Relaxed point defects in KNbS2 (P63/mmc)

Each is one defect in a periodic cell, named by the atoms that it adds and removes. Nearby atoms may have rearranged, and its site needn't be the most stable one. Unless it was free, the lattice is the bulk crystal's, which may come from another functional.

Nb in place of one K atom (K17Nb19S36, charge -4), loosely relaxed in r2SCAN:
72
Lattice="10.4339 0 0 5.217 9.0361 0 0 0 15.3328" pbc="T T T"
K 8.768 2.916 0.024
K 6.905 6.133 0.016
K 12.113 2.976 0.057
K 13.939 6.131 0.052
K 8.62 9.007 0.059
K 12.277 9.012 0.052
S 3.479 2.01 2.341
S 6.953 2.006 2.34
S 10.433 1.956 2.349
S 5.214 5.021 2.339
S 8.697 5.02 2.309
S 12.161 5.029 2.32
S 10.434 8.019 2.322
S 6.912 8.054 2.352
S 13.941 8.05 2.368
Nb 1.732 0.999 3.882
Nb 5.221 0.998 3.868
Nb 8.705 1.003 3.888
Nb 3.469 4.025 3.868
Nb 6.965 4.02 3.862
Nb 10.436 3.992 3.872
Nb 5.219 7.042 3.889
Nb 8.673 7.038 3.874
Nb 12.186 7.036 3.884
S 3.484 2.01 5.405
S 6.947 2.012 5.405
S 10.437 2.004 5.426
S 5.216 5.01 5.402
S 8.699 5.019 5.387
S 12.17 5.021 5.398
S 6.956 8.033 5.427
S 10.432 8.028 5.394
S 13.914 8.033 5.431
K 0.016 0.003 7.722
K 6.961 0 7.699
K 5.213 3.011 7.715
K 8.7 3.015 7.686
K 12.175 3.031 7.7
K 3.489 6.029 7.706
K 6.964 6.019 7.689
K 10.417 6.01 7.675
K 8.717 9.024 7.698
S 1.783 1.024 9.936
S 5.228 1.001 9.939
S 8.706 1.018 9.943
S 3.479 4.022 9.943
S 6.975 4.018 9.923
S 10.418 4.022 9.928
S 5.242 7.027 9.948
S 8.689 7.011 9.921
S 12.127 7.002 9.899
Nb 13.847 7.99 11.402
Nb 10.481 1.939 11.505
Nb 3.519 2.022 11.479
Nb 6.93 2.041 11.464
Nb 5.243 4.971 11.455
Nb 8.674 5.009 11.461
Nb 12.162 5.025 11.465
Nb 10.432 8.026 11.462
Nb 6.896 8.12 11.537
S 5.228 0.997 13.035
S 8.597 0.992 13.006
S 1.863 1.099 13.043
S 3.479 4.032 13.027
S 6.982 4.028 13.032
S 10.436 4.001 12.996
S 5.141 6.942 13.005
S 8.676 7.049 13
S 12.16 7.025 12.998
Nb 0.058 0.032 13.923
K 5.22 3.017 15.303
K 10.414 6.017 15.265

Nb in place of one K atom (K17Nb19S36, charge +1, atomic moments summing to 2.3 μB), relaxed in r2SCAN:
72
Lattice="10.4339 0 0 5.217 9.0361 0 0 0 15.3328" pbc="T T T"
K 10.427 6.022 0.046
K 8.74 2.942 0.096
K 5.218 3.012 0.057
K 12.137 2.974 0.11
K 6.921 6.09 0.097
K 13.932 6.089 0.105
K 8.64 9.025 0.107
K 12.247 9.024 0.101
S 3.478 2.006 2.342
S 6.951 2.004 2.341
S 10.433 1.957 2.345
S 5.213 5.015 2.342
S 8.685 5.01 2.32
S 12.174 5.017 2.326
S 10.435 8.034 2.324
S 6.911 8.055 2.343
S 13.952 8.053 2.347
Nb 10.436 4.004 3.842
Nb 8.685 7.036 3.838
Nb 12.188 7.038 3.844
Nb 1.737 1.003 3.866
Nb 5.218 1.005 3.859
Nb 8.7 1.005 3.867
Nb 3.479 4.017 3.859
Nb 6.954 4.015 3.856
Nb 5.22 7.032 3.866
S 3.478 2.007 5.386
S 6.947 2.007 5.385
S 10.432 2.011 5.387
S 5.212 5.012 5.385
S 8.695 5.02 5.361
S 12.163 5.023 5.366
S 6.959 8.027 5.386
S 10.43 8.021 5.365
S 13.908 8.029 5.388
K 0.006 0.001 7.634
K 5.213 3.011 7.647
K 8.697 3.016 7.628
K 12.168 3.019 7.635
K 6.959 6.022 7.627
K 10.421 6.016 7.631
K 13.905 6.03 7.634
K 8.699 9.028 7.633
K 12.172 9.026 7.632
S 6.975 4.026 9.948
S 1.754 1.013 9.967
S 5.227 0.987 9.953
S 8.701 1.013 9.954
S 3.467 4.035 9.956
S 10.432 4.03 9.984
S 5.23 7.028 9.957
S 8.696 7.025 9.985
S 12.146 7.016 9.972
Nb 3.531 2.035 11.477
Nb 6.918 2.04 11.479
Nb 10.435 2.009 11.496
Nb 5.23 4.968 11.477
Nb 8.696 5.021 11.504
Nb 12.163 5.021 11.504
Nb 6.948 8.037 11.508
Nb 10.426 8.027 11.501
Nb 13.89 8.017 11.47
S 5.228 1.008 13.027
S 8.589 1.041 12.972
S 1.868 1.093 12.994
S 3.486 4.026 13.027
S 6.965 4.02 13.033
S 10.435 4.019 13.036
S 5.185 6.912 12.979
S 8.694 7.031 13.037
S 12.167 7.029 13.028
Nb 0.036 0.018 13.945

Nb in place of one K atom (K17Nb19S36, charge -1, atomic moments summing to 0.8 μB), relaxed in r2SCAN:
72
Lattice="10.4339 0 0 5.217 9.0361 0 0 0 15.3328" pbc="T T T"
Nb 10.261 0.077 0.01
K 5.219 3.019 0.006
K 8.69 3.018 -0.001
K 6.908 6.106 -0.001
S 10.424 1.884 2.248
S 14.037 8.107 2.233
S 3.479 2.001 2.308
S 6.95 2.005 2.315
S 5.216 5.018 2.313
S 8.677 5.016 2.289
S 12.179 5.01 2.277
S 10.42 8.034 2.289
S 6.888 8.058 2.29
Nb 1.735 1 3.837
Nb 5.22 0.999 3.835
Nb 8.694 1.008 3.843
Nb 3.477 4.016 3.83
Nb 6.953 4.013 3.839
Nb 10.435 3.99 3.788
Nb 5.221 7.025 3.849
Nb 8.685 7.034 3.813
Nb 12.196 7.043 3.774
S 8.712 5.013 5.342
S 12.154 5.03 5.324
S 10.446 8.009 5.337
S 13.899 8.024 5.348
S 3.477 2.004 5.368
S 6.948 2.004 5.376
S 10.435 2.013 5.354
S 5.211 5.011 5.374
S 6.961 8.027 5.372
K 3.51 0.002 7.665
K 6.953 0.002 7.669
K 10.429 0.002 7.665
K 1.752 3.03 7.656
K 5.222 3.012 7.674
K 8.696 3.01 7.669
K 6.973 6.002 7.668
K 10.443 6.024 7.654
K 13.904 6.014 7.657
S 1.756 1.01 9.957
S 5.239 1.03 9.997
S 8.695 1.007 9.997
S 3.504 4.012 9.982
S 6.96 3.997 9.997
S 10.445 4.024 9.952
S 5.225 7.021 9.958
S 8.715 7.03 9.955
S 12.184 7.035 9.959
Nb 3.468 1.999 11.522
Nb 10.447 2.008 11.484
Nb 5.224 5.036 11.52
Nb 8.707 5.021 11.494
Nb 12.182 5.02 11.487
Nb 6.963 8.027 11.478
Nb 10.444 8.038 11.496
Nb 13.93 8.026 11.496
Nb 6.985 1.989 11.559
S 1.679 0.96 13.046
S 5.216 1.001 13.043
S 3.479 4.021 13.035
S 6.975 4.031 13.047
S 10.448 4.021 13.011
S 8.706 7.034 13.014
S 12.181 7.027 13.016
S 5.237 7.102 13.046
S 8.88 0.918 13.131
K 3.385 0.002 15.329
K 12.147 2.973 15.325
K 10.428 6.018 15.32
K 13.927 6.059 15.324
K 12.125 9.033 15.329

Nb in place of one K atom (K17Nb19S36, charge -3, atomic moments summing to 2.1 μB), loosely relaxed in r2SCAN:
72
Lattice="10.4339 0 0 5.217 9.0361 0 0 0 15.3328" pbc="T T T"
K 8.767 2.934 0.031
K 6.922 6.128 0.029
K 13.948 6.123 0.034
K 12.279 9.022 0.035
K 12.104 2.935 0.051
K 8.592 9.02 0.052
S 3.477 2.008 2.343
S 6.953 2.006 2.341
S 5.214 5.02 2.34
S 8.694 5.02 2.325
S 12.169 5.021 2.326
S 10.433 8.03 2.325
S 10.431 1.971 2.368
S 6.923 8.047 2.369
S 13.933 8.044 2.37
Nb 1.735 1.002 3.887
Nb 5.218 1.004 3.868
Nb 8.698 1.002 3.887
Nb 3.477 4.019 3.868
Nb 6.958 4.018 3.865
Nb 10.434 4.004 3.873
Nb 5.216 7.033 3.887
Nb 8.684 7.035 3.872
Nb 12.181 7.033 3.877
S 3.482 2.01 5.404
S 6.945 2.011 5.402
S 10.431 2.006 5.42
S 5.215 5.009 5.402
S 8.692 5.018 5.392
S 12.171 5.016 5.394
S 6.955 8.029 5.421
S 10.43 8.032 5.393
S 13.908 8.029 5.422
K 0.002 0 7.712
K 3.481 0 7.698
K 6.957 0.007 7.697
K 5.215 3.012 7.709
K 8.696 3.013 7.69
K 12.171 3.013 7.696
K 3.484 6.022 7.697
K 6.956 6.021 7.69
K 10.431 6.025 7.677
S 5.217 0.999 9.936
S 8.696 1.012 9.948
S 3.469 4.016 9.934
S 6.972 4.022 9.928
S 10.43 4.028 9.923
S 5.225 7.023 9.947
S 8.7 7.018 9.923
S 12.157 7.018 9.907
S 1.749 1.009 9.953
Nb 5.222 4.977 11.449
Nb 3.5 2.017 11.46
Nb 6.928 2.028 11.456
Nb 10.441 2.026 11.478
Nb 8.696 5.019 11.459
Nb 12.165 5.028 11.457
Nb 6.97 8.031 11.479
Nb 10.437 8.022 11.458
Nb 13.878 8.011 11.452
S 5.221 1.001 13.025
S 1.835 1.065 13.042
S 8.621 1.055 13.002
S 3.474 4.021 13.019
S 6.977 4.028 13.016
S 10.443 4.028 13.009
S 5.215 6.932 12.999
S 8.707 7.034 13.009
S 12.168 7.028 13.008
Nb 5.218 9.034 13.978
K 5.221 3.019 15.301
K 10.433 6.026 15.297

Nb in place of one S atom (K18Nb19S35, charge +1), loosely relaxed in r2SCAN:
72
Lattice="10.4339 0 0 5.217 9.0361 0 0 0 15.3328" pbc="T T T"
K 6.956 6.038 0.041
S 3.304 2.011 2.289
S 6.96 2.017 2.259
Nb 11.036 2.345 2.273
S 12.082 4.861 2.282
S 5.174 5.002 2.291
S 10.384 8.008 2.282
S 13.917 8.037 2.259
S 8.702 4.978 2.358
S 6.912 8.078 2.362
Nb 5.194 1.007 3.8
Nb 8.784 1.06 3.756
Nb 3.453 4.007 3.835
Nb 6.917 4.001 3.819
Nb 5.175 7.013 3.821
Nb 12.157 7.013 3.798
Nb 8.664 7.018 3.854
Nb 10.391 4.122 4.04
Nb 1.808 0.924 4.052
S 6.968 1.987 5.297
S 5.183 5.007 5.339
S 10.435 8.036 5.326
S 13.889 8.059 5.298
S 3.556 2.038 5.412
S 10.424 2.01 5.436
S 8.551 5.044 5.44
S 12.227 5.075 5.406
S 6.9 7.902 5.445
K 6.947 0.006 7.649
K 10.409 0.006 7.682
K 1.754 3.028 7.673
K 5.271 3.022 7.689
K 8.682 3.002 7.683
K 10.411 6.033 7.663
K 13.935 6.076 7.684
K 8.686 9.023 7.665
K 6.908 6.003 7.774
S 1.741 1.013 9.946
S 3.492 4.034 9.933
S 10.435 4.028 9.948
S 5.222 1.004 9.961
S 8.682 1.007 9.965
S 6.976 4.005 9.967
S 8.705 7.043 9.965
S 12.167 7.046 9.961
S 5.209 7.064 9.965
Nb 3.48 2.017 11.469
Nb 6.948 2.009 11.495
Nb 10.427 2.013 11.472
Nb 5.239 5.041 11.453
Nb 8.692 5.03 11.482
Nb 12.176 5.029 11.47
Nb 6.955 8.037 11.48
Nb 10.43 8.038 11.496
Nb 13.902 8.038 11.495
S 3.544 4.062 12.948
S 1.74 0.998 12.984
S 5.206 1.016 13.019
S 8.694 1.015 13.009
S 6.948 4.039 13.01
S 10.42 4.033 12.985
S 5.225 7.024 13.007
S 8.687 7.034 13.018
S 12.17 7.027 13.02
K 1.873 3.099 14.963
K 8.634 3.027 15.247
K 15.619 8.991 15.236
K 6.941 0 15.311
K 5.196 2.998 15.323
K 10.404 6.01 15.305
K 13.883 6.023 15.32
K 8.661 9.029 15.305

Nb in place of one S atom (K18Nb19S35, charge -1, atomic moments summing to 1.5 μB), loosely relaxed in r2SCAN:
72
Lattice="10.4339 0 0 5.217 9.0361 0 0 0 15.3328" pbc="T T T"
K 10.441 0.026 0.033
K 5.204 2.99 0.023
K 8.715 3.016 0.031
K 6.92 6.01 0.024
K 10.392 5.995 0.025
K 13.879 6.036 0.021
K 8.645 9.022 0.024
K 12.155 9.034 0.025
S 3.337 1.987 2.265
S 6.952 2.018 2.255
S 12.079 4.91 2.269
S 5.154 4.993 2.28
S 8.623 5.053 2.338
S 6.943 7.965 2.336
S 10.375 8.002 2.299
S 13.91 8.031 2.257
Nb 11.073 2.39 2.554
Nb 8.711 1.021 3.742
Nb 5.203 1.001 3.809
Nb 3.432 3.993 3.812
Nb 6.892 4.014 3.829
Nb 5.176 6.99 3.829
Nb 12.158 7.026 3.81
Nb 8.633 7.001 3.902
Nb 1.941 0.748 4.006
Nb 10.303 4.333 4.011
S 10.49 2.048 5.183
S 6.963 1.986 5.319
S 5.14 4.985 5.345
S 13.887 8.059 5.321
S 3.556 2.011 5.416
S 12.211 5.091 5.415
S 10.438 8.04 5.354
S 8.488 5.049 5.508
S 6.872 7.854 5.507
K 6.94 0.001 7.623
K 10.406 0.085 7.577
K 1.744 3.02 7.578
K 5.274 3.012 7.649
K 8.748 2.958 7.577
K 10.396 6.031 7.627
K 8.676 9.007 7.628
K 13.93 6.086 7.651
K 6.859 5.976 7.791
S 1.743 1.022 9.932
S 3.496 4.035 9.916
S 10.445 4.023 9.932
S 5.224 1.004 9.955
S 8.69 1.01 9.957
S 6.996 3.984 9.953
S 8.706 7.042 9.955
S 12.168 7.048 9.955
S 5.202 7.091 9.953
Nb 5.253 5.048 11.438
Nb 3.486 2.023 11.462
Nb 6.957 2.003 11.494
Nb 10.434 2.015 11.47
Nb 8.7 5.028 11.472
Nb 12.184 5.03 11.462
Nb 6.959 8.043 11.471
Nb 10.431 8.038 11.492
Nb 13.902 8.046 11.494
S 3.564 4.073 12.943
S 1.748 1 12.981
S 5.206 1.015 13.021
S 8.703 1.017 13.022
S 6.964 4.03 13.008
S 10.428 4.037 12.981
S 5.226 7.041 13.008
S 8.689 7.032 13.016
S 12.168 7.026 13.021
K 1.893 3.107 14.999

Nb in place of one S atom (K18Nb19S35, charge -3), loosely relaxed in r2SCAN:
72
Lattice="10.4339 0 0 5.217 9.0361 0 0 0 15.3328" pbc="T T T"
K 6.905 5.991 0.022
K 0.019 0.034 0.11
K 5.212 2.977 0.064
K 8.731 3.007 0.11
K 10.38 5.96 0.077
K 13.88 6.036 0.065
K 8.617 9.019 0.073
K 12.164 9.027 0.079
S 3.354 1.982 2.276
S 6.956 2.017 2.287
S 12.093 4.925 2.28
S 5.165 4.989 2.291
S 8.585 5.065 2.345
S 6.942 7.908 2.34
S 10.366 7.99 2.311
S 13.923 8.026 2.289
Nb 11.182 2.439 2.624
Nb 8.751 1.037 3.746
Nb 5.192 0.996 3.829
Nb 3.455 4.002 3.819
Nb 12.158 7.01 3.829
Nb 6.886 4.029 3.865
Nb 5.196 6.962 3.865
Nb 8.612 6.982 3.936
Nb 1.916 0.672 3.993
Nb 10.244 4.336 3.997
S 10.517 2.055 5.157
S 6.972 1.966 5.336
S 13.886 8.065 5.338
S 3.533 1.993 5.415
S 5.132 4.97 5.392
S 12.192 5.076 5.416
S 10.443 8.034 5.375
S 8.481 5.037 5.553
S 6.865 7.835 5.557
K 10.4 0.104 7.544
K 8.766 2.93 7.542
K 1.751 3.018 7.547
K 5.27 2.979 7.623
K 10.388 6.018 7.605
K 13.914 6.085 7.626
K 8.671 8.996 7.604
K 12.154 9.023 7.619
K 6.834 5.951 7.798
S 1.743 1.018 9.925
S 3.499 4.026 9.912
S 6.998 3.954 9.946
S 10.447 4.011 9.926
S 5.188 7.096 9.945
S 5.221 0.989 9.961
S 8.69 1.001 9.956
S 8.701 7.032 9.955
S 12.163 7.036 9.961
Nb 5.268 5.051 11.415
Nb 3.485 2.014 11.465
Nb 6.96 1.984 11.499
Nb 10.435 2.007 11.473
Nb 8.7 5.009 11.469
Nb 12.185 5.018 11.465
Nb 6.951 8.041 11.47
Nb 10.426 8.025 11.499
Nb 13.896 8.045 11.499
S 3.586 4.076 12.942
S 1.747 0.992 12.984
S 5.203 1.001 13.034
S 8.706 1.01 13.036
S 6.964 4.015 13.012
S 10.426 4.028 12.983
S 5.222 7.038 13.014
S 8.686 7.021 13.024
S 12.164 7.014 13.034
K 1.914 3.116 15.005

Nb in place of one S atom (K18Nb19S35, charge -2, atomic moments summing to 0.7 μB), loosely relaxed in r2SCAN:
72
Lattice="10.4339 0 0 5.217 9.0361 0 0 0 15.3328" pbc="T T T"
K 6.902 5.99 0.018
K 10.459 0.046 0.114
K 5.218 2.978 0.051
K 8.746 3.007 0.112
K 10.378 5.976 0.069
K 13.885 6.04 0.051
K 8.629 9.008 0.067
K 12.155 9.023 0.068
S 3.358 1.98 2.266
S 6.958 2.017 2.277
S 12.093 4.926 2.27
S 5.157 4.984 2.292
S 8.583 5.065 2.335
S 6.941 7.907 2.333
S 10.371 7.992 2.314
S 13.922 8.026 2.278
Nb 11.172 2.435 2.617
Nb 8.74 1.029 3.74
Nb 5.204 0.987 3.826
Nb 3.443 3.993 3.815
Nb 12.155 7.024 3.827
Nb 6.886 4.027 3.855
Nb 5.192 6.962 3.855
Nb 8.624 6.986 3.923
Nb 1.913 0.676 3.98
Nb 10.24 4.332 3.983
S 10.515 2.053 5.146
S 6.973 1.968 5.331
S 13.887 8.064 5.332
S 3.532 1.986 5.405
S 5.126 4.966 5.379
S 12.186 5.075 5.404
S 10.442 8.033 5.374
S 8.484 5.041 5.54
S 6.871 7.837 5.54
K 10.405 0.098 7.55
K 8.765 2.935 7.548
K 1.753 3.018 7.556
K 5.268 2.98 7.625
K 10.391 6.017 7.611
K 13.912 6.083 7.627
K 8.671 8.998 7.611
K 12.155 9.025 7.623
K 6.836 5.953 7.791
S 1.743 1.017 9.939
S 3.5 4.029 9.922
S 10.446 4.012 9.939
S 5.222 0.994 9.965
S 8.69 1.001 9.967
S 6.996 3.968 9.959
S 8.705 7.033 9.96
S 12.166 7.037 9.966
S 5.196 7.086 9.959
Nb 5.256 5.041 11.447
Nb 3.486 2.016 11.472
Nb 6.957 1.991 11.506
Nb 10.434 2.006 11.482
Nb 8.7 5.017 11.478
Nb 12.185 5.019 11.473
Nb 6.958 8.036 11.478
Nb 10.429 8.028 11.502
Nb 13.899 8.039 11.506
S 1.748 0.991 12.993
S 5.204 1.002 13.035
S 8.705 1.009 13.041
S 6.971 4.015 13.017
S 10.426 4.029 12.993
S 3.568 4.067 12.955
S 5.225 7.041 13.018
S 8.688 7.024 13.024
S 12.165 7.016 13.035
K 1.9 3.105 15.022

S in place of one K atom (K17Nb18S37, charge -1), loosely relaxed in r2SCAN:
72
Lattice="10.4339 0 0 5.217 9.0361 0 0 0 15.3328" pbc="T T T"
K 8.807 2.825 0.015
K 12.055 2.823 0.011
K 5.216 2.944 0.034
K 8.394 8.994 0.005
K 12.48 8.996 0
K 7.003 5.938 0.081
K 13.854 5.934 0.079
S 3.455 1.976 2.326
S 6.966 1.974 2.328
S 5.21 4.991 2.343
S 8.715 4.966 2.322
S 12.138 4.966 2.32
S 10.427 8.03 2.286
S 10.429 1.924 2.367
S 6.924 7.996 2.388
S 13.934 7.996 2.388
Nb 5.214 0.987 3.845
Nb 8.697 7.006 3.849
Nb 12.166 7.006 3.848
Nb 1.738 0.968 3.886
Nb 8.691 0.968 3.886
Nb 3.47 3.99 3.855
Nb 6.956 3.988 3.855
Nb 10.43 3.967 3.868
Nb 5.214 6.996 3.896
S 3.482 1.991 5.386
S 6.939 1.989 5.387
S 10.427 1.978 5.415
S 5.209 4.975 5.395
S 8.687 5.002 5.374
S 12.166 5.002 5.373
S 6.965 7.998 5.412
S 10.428 8.017 5.36
S 13.89 7.997 5.412
K 3.49 0.009 7.646
K 6.939 0.008 7.648
K 8.678 3.06 7.648
K 12.185 3.06 7.648
K 10.43 6.044 7.617
K 10.431 0.002 7.666
K 5.215 3.017 7.679
K 6.947 6.033 7.662
K 13.913 6.031 7.662
S 5.22 1.046 9.946
S 1.764 1.093 9.889
S 8.674 1.095 9.888
S 10.435 4.093 9.939
S 8.718 7.06 9.927
S 12.153 7.057 9.929
S 3.508 4.097 9.978
S 6.93 4.095 9.976
S 5.217 7.075 9.961
Nb 10.433 2.071 11.421
Nb 6.988 8.132 11.411
Nb 13.872 8.137 11.411
Nb 3.487 2.072 11.461
Nb 6.941 2.072 11.46
Nb 5.219 5.094 11.548
Nb 8.688 5.074 11.482
Nb 12.176 5.069 11.483
Nb 10.432 8.068 11.469
S 1.748 1.077 12.912
S 8.688 1.084 12.912
S 5.214 7.327 12.944
S 5.221 1.027 13.019
S 3.468 4.049 13.037
S 6.974 4.053 13.038
S 10.434 4.054 13.001
S 8.678 7.089 12.986
S 12.193 7.086 12.986
S 5.208 8.138 14.868
K 10.43 6.071 15.307

S in place of one K atom (K17Nb18S37, charge -3), relaxed in r2SCAN:
72
Lattice="10.4339 0 0 5.217 9.0361 0 0 0 15.3328" pbc="T T T"
K 3.163 0 -0.002
K 1.584 2.744 0
K 5.218 3.009 0.018
S 3.462 1.998 2.347
S 6.967 1.997 2.348
S 5.214 5.032 2.347
S 8.682 5.011 2.311
S 12.179 5.009 2.309
S 10.429 8.041 2.309
S 10.433 1.99 2.441
S 6.945 8.037 2.443
S 13.91 8.029 2.444
Nb 1.739 1.003 3.923
Nb 5.218 1.004 3.868
Nb 8.696 1 3.921
Nb 3.479 4.017 3.868
Nb 6.957 4.016 3.868
Nb 10.432 4.016 3.892
Nb 5.216 7.03 3.921
Nb 8.696 7.024 3.893
Nb 12.165 7.023 3.895
S 3.495 2.016 5.411
S 6.936 2.014 5.411
S 10.43 2.018 5.45
S 5.214 4.997 5.411
S 8.687 5.013 5.398
S 12.176 5.01 5.398
S 6.966 8.02 5.45
S 10.429 8.038 5.398
S 13.893 8.019 5.45
K 10.434 6.024 7.632
K 0.001 0 7.665
K 3.496 0.001 7.663
K 1.749 3.027 7.663
K 5.22 3.011 7.695
K 8.689 3.027 7.664
K 3.471 6.01 7.665
K 6.965 6.009 7.664
K 12.158 9.035 7.665
S 1.761 1.018 9.878
S 5.225 0.998 9.93
S 8.689 1.017 9.878
S 3.478 4.026 9.929
S 6.967 4.023 9.929
S 10.44 4.039 9.917
S 5.224 7.018 9.878
S 8.718 7.022 9.917
S 12.159 7.02 9.917
Nb 3.488 2.013 11.432
Nb 6.958 2.012 11.435
Nb 10.439 2.006 11.407
Nb 5.222 5.021 11.435
Nb 6.958 8.036 11.406
Nb 13.915 8.034 11.404
Nb 8.698 5.021 11.46
Nb 12.176 5.02 11.459
Nb 10.436 8.032 11.459
S 1.744 1.008 12.883
S 8.71 0.999 12.885
S 5.221 7.046 12.886
S 5.225 0.995 13.018
S 3.475 4.027 13.018
S 6.972 4.026 13.017
S 10.44 4.004 12.98
S 8.687 7.039 12.98
S 12.192 7.039 12.98
S 0.001 0.001 15.33
K 7.272 0.001 15.328
K 8.852 2.743 15.33
K 10.436 6.027 15.308
K 3.637 6.294 15.327
K 6.802 6.294 15.33

S in place of one K atom (K17Nb18S37, charge -2, atomic moments summing to 0.7 μB), relaxed in r2SCAN:
72
Lattice="10.4339 0 0 5.217 9.0361 0 0 0 15.3328" pbc="T T T"
K 3.201 0 -0.001
K 1.602 2.774 0.001
K 5.219 3.011 0.024
S 3.463 1.997 2.344
S 6.968 1.997 2.344
S 5.215 5.033 2.344
S 8.681 5.01 2.307
S 12.181 5.01 2.303
S 10.431 8.043 2.302
S 10.434 1.989 2.438
S 6.939 8.041 2.437
S 13.928 8.04 2.433
Nb 1.742 1.006 3.92
Nb 5.219 1.005 3.861
Nb 8.696 1.005 3.919
Nb 3.481 4.016 3.861
Nb 6.955 4.015 3.862
Nb 10.435 4.021 3.875
Nb 5.219 7.029 3.919
Nb 8.699 7.027 3.874
Nb 12.171 7.027 3.871
S 3.497 2.017 5.405
S 6.934 2.014 5.405
S 10.432 2.024 5.442
S 5.213 4.996 5.405
S 8.687 5.015 5.385
S 12.175 5.017 5.383
S 6.97 8.02 5.442
S 10.433 8.033 5.382
S 13.892 8.019 5.44
K 10.434 6.024 7.63
K 0.001 0 7.665
K 3.5 0.001 7.663
K 6.937 -0.001 7.665
K 1.75 3.029 7.662
K 5.22 3.013 7.697
K 8.687 3.028 7.663
K 3.469 6.008 7.665
K 6.967 6.008 7.664
S 1.763 1.017 9.888
S 5.222 1.004 9.945
S 8.683 1.016 9.886
S 3.479 4.02 9.945
S 6.967 4.022 9.942
S 10.441 4.041 9.922
S 5.222 7.012 9.886
S 8.72 7.022 9.922
S 12.157 7.019 9.923
Nb 10.435 2.008 11.408
Nb 6.958 8.031 11.408
Nb 13.912 8.03 11.407
Nb 3.483 2.01 11.457
Nb 6.955 2.01 11.454
Nb 5.219 5.016 11.453
Nb 8.7 5.022 11.466
Nb 12.173 5.02 11.467
Nb 10.435 8.031 11.467
S 1.726 0.997 12.894
S 8.715 0.996 12.891
S 5.22 7.047 12.89
S 5.224 0.994 13.025
S 3.473 4.027 13.024
S 6.973 4.026 13.021
S 10.439 4.004 12.983
S 8.686 7.039 12.983
S 12.191 7.038 12.984
S 0.001 0.001 15.33
K 7.235 0.001 15.328
K 8.834 2.774 15.331
K 10.436 6.025 15.305
K 3.619 6.263 15.327
K 6.82 6.263 15.33

S in place of one Nb atom (K18Nb17S37, charge -1), loosely relaxed in r2SCAN:
72
Lattice="10.4339 0 0 5.217 9.0361 0 0 0 15.3328" pbc="T T T"
K 6.953 6.041 0.005
K 8.65 9.02 0.031
K 12.008 8.954 0.147
S 3.474 2.011 2.283
S 6.956 2.022 2.306
S 10.433 2.016 2.291
S 5.218 5.015 2.295
S 8.68 5.029 2.32
S 12.168 5.014 2.276
S 6.927 8.041 2.3
S 10.383 8.005 2.328
S 13.934 8.045 2.283
Nb 1.734 1.015 3.826
Nb 5.219 1.01 3.825
Nb 8.699 1.017 3.825
Nb 3.478 4.02 3.815
Nb 6.954 4.021 3.842
Nb 10.433 4.025 3.828
Nb 5.213 7.028 3.826
Nb 12.195 7.024 3.799
Nb 8.671 7.029 3.851
S 3.475 2.021 5.345
S 12.18 5.023 5.34
S 10.486 8.007 5.317
S 13.918 8.04 5.35
S 6.956 2.012 5.37
S 10.427 2.019 5.358
S 5.207 5.019 5.363
S 8.691 5.017 5.384
S 6.921 8.043 5.366
K 8.865 8.947 7.484
K 6.997 0.014 7.666
K 5.192 3.013 7.704
K 12.167 3.045 7.705
K 6.94 6.061 7.711
K 10.491 6.051 7.674
K 13.913 6.057 7.665
K 10.441 0.082 7.766
K 8.729 3.028 7.768
S 2.114 0.924 9.658
S 8.744 7.034 9.931
S 5.258 1 9.961
S 6.976 4.034 9.99
S 3.481 4.098 9.96
S 10.464 4.115 9.968
S 5.18 7.089 9.986
S 12.214 7.095 10.005
S 8.57 1.023 10.07
Nb 3.53 2.036 11.403
Nb 7.048 8.093 11.401
Nb 5.219 5.051 11.498
Nb 8.76 5.087 11.487
Nb 12.152 5.083 11.502
Nb 10.425 8.034 11.495
Nb 6.845 1.996 11.564
Nb 13.842 8.11 11.623
S 10.558 0.922 11.731
S 1.872 1.015 12.962
S 5.094 0.996 13.018
S 3.483 4.033 13.005
S 6.972 4.067 13.012
S 10.432 4.094 13.011
S 5.266 7.038 13.042
S 8.676 7.064 13.003
S 12.131 7.042 13.077
S 8.227 0.994 13.279
K 10.357 0.097 15.173
K 5.253 3.003 15.28
K 12.162 3.046 15.263
K 8.705 3.074 15.303
K 3.49 6.044 15.295
K 10.391 6.027 15.312

S in place of one Nb atom (K18Nb17S37, charge -3), relaxed in r2SCAN:
72
Lattice="10.4339 0 0 5.217 9.0361 0 0 0 15.3328" pbc="T T T"
K 8.889 8.909 0.14
S 3.471 2.004 2.313
S 6.95 1.994 2.288
S 10.423 2.007 2.3
S 5.205 4.999 2.295
S 8.689 5.001 2.274
S 12.182 5.015 2.324
S 6.919 8.031 2.29
S 10.488 7.989 2.341
S 13.923 8.023 2.309
Nb 1.732 1.003 3.834
Nb 5.215 0.994 3.836
Nb 8.697 1.002 3.835
Nb 3.477 4.004 3.849
Nb 6.952 4.003 3.818
Nb 10.433 4.014 3.835
Nb 5.215 7.01 3.834
Nb 8.668 7.013 3.804
Nb 12.195 7.011 3.866
S 8.676 5.015 5.343
S 10.371 7.989 5.331
S 3.469 1.995 5.383
S 6.952 2.004 5.357
S 10.431 2.006 5.369
S 5.218 4.996 5.372
S 12.168 5.001 5.394
S 6.931 8.024 5.36
S 13.938 8.029 5.38
K 11.985 8.909 7.53
K 8.695 3.068 7.73
K 6.95 6.037 7.707
K 10.377 6.03 7.727
K 8.631 9.014 7.698
K 10.382 0.099 7.844
K 5.255 2.977 7.771
K 12.149 3.026 7.803
K 3.498 6.044 7.754
S 8.259 0.978 9.653
S 5.132 0.979 9.947
S 10.408 4.057 9.949
S 12.126 7.014 9.926
S 3.48 4.031 9.981
S 6.943 4.084 9.972
S 5.266 7.065 9.972
S 8.667 7.052 10.004
S 1.845 1.026 10.057
Nb 6.836 2.036 11.422
Nb 13.819 8.11 11.379
S 10.463 0.886 11.461
Nb 5.206 5.047 11.499
Nb 8.686 5.05 11.506
Nb 12.153 5.05 11.497
Nb 10.432 8.025 11.5
Nb 3.581 2.021 11.583
Nb 7.059 8.11 11.619
S 8.604 1.025 12.947
S 6.939 4.039 13.022
S 3.475 4.081 13.031
S 10.443 4.052 13.048
S 5.178 7.077 13.025
S 12.206 7.063 12.994
S 5.308 0.984 13.054
S 8.75 7.006 13.069
S 2.166 0.96 13.354
K 10.474 0.098 15.171
K 5.173 2.982 15.235
K 8.705 3.021 15.19
K 6.942 6.053 15.248
K 12.161 3.06 15.267
K 3.488 6.041 15.285
K 10.5 6.029 15.271
K 12.238 9.019 15.299
